Relaxed structures: Fdd2 Au2O3(010) on F-43m GaP(110)

2 cells of Au2O3(010) on 2 of GaP(110), with [001] along [1-10]; the film is strained by +3.1% and −0.1% in the plane and −0.7% along its normal. The learned potential PET-MAD placed the film on the substrate, for up to three pairs of terminations. DFT then relaxed up to 6 Å on each side of the interface, with the rest of the substrate held and the rest of the film rigid, and the same atoms of each slab alone.

The strained slab of Fdd2 Au2O3(010) alone (28 Au and 42 O atoms), relaxed in r2SCAN+rVV10:
70
Lattice="3.8427 0 0 0 10.8689 0 0 0 34.56" pbc="T T F"
O 1.899 1.662 6.751
O 3.82 7.097 6.751
Au 3.23 3.002 7.269
Au 1.308 8.437 7.269
O 0.692 4.452 7.554
O 2.614 9.887 7.554
Au 1.498 0.487 8.242
Au 3.42 5.921 8.242
O 0.146 1.912 8.853
O 2.067 7.346 8.853
O 3.113 4.658 9.858
O 1.192 10.093 9.858
Au 0.656 3.181 10.337
Au 2.578 8.615 10.337
O 1.87 1.749 10.915
O 3.791 7.183 10.915
Au 0.682 0.295 11.48
Au 2.603 5.73 11.48
O 1.214 4.244 11.938
O 3.135 9.678 11.938
O 0.251 1.525 13.047
O 2.172 6.96 13.047
Au 1.654 3.022 13.501
Au 3.575 8.456 13.501
O 2.862 4.459 14.088
O 0.941 9.893 14.088
Au 3.574 0.464 14.673
Au 1.653 5.899 14.673
O 2.176 1.965 15.129
O 0.255 7.399 15.129
O 1.215 4.683 16.238
O 3.137 10.117 16.238
Au 2.612 3.186 16.694
Au 0.691 8.62 16.694
O 3.823 1.75 17.283
O 1.902 7.185 17.283
Au 2.613 0.31 17.865
Au 0.692 5.744 17.865
O 3.135 4.244 18.322
O 1.214 9.678 18.322
O 2.172 1.525 19.43
O 0.251 6.96 19.43
Au 3.575 3.022 19.884
Au 1.654 8.456 19.884
O 0.941 4.459 20.471
O 2.862 9.893 20.471
Au 1.653 0.464 21.057
Au 3.574 5.899 21.057
O 0.255 1.965 21.513
O 2.176 7.399 21.513
O 3.137 4.683 22.622
O 1.215 10.117 22.622
Au 0.687 3.198 23.083
Au 2.608 8.632 23.083
O 1.884 1.749 23.658
O 3.805 7.184 23.658
Au 0.663 0.315 24.232
Au 2.584 5.749 24.232
O 1.183 4.277 24.709
O 3.104 9.711 24.709
O 0.136 1.561 25.723
O 2.057 6.996 25.723
Au 1.492 3.014 26.329
Au 3.413 8.449 26.329
O 2.597 4.476 27.072
O 0.675 9.911 27.072
Au 3.202 0.485 27.298
Au 1.281 5.92 27.298
O 1.862 1.807 27.82
O 3.783 7.241 27.82
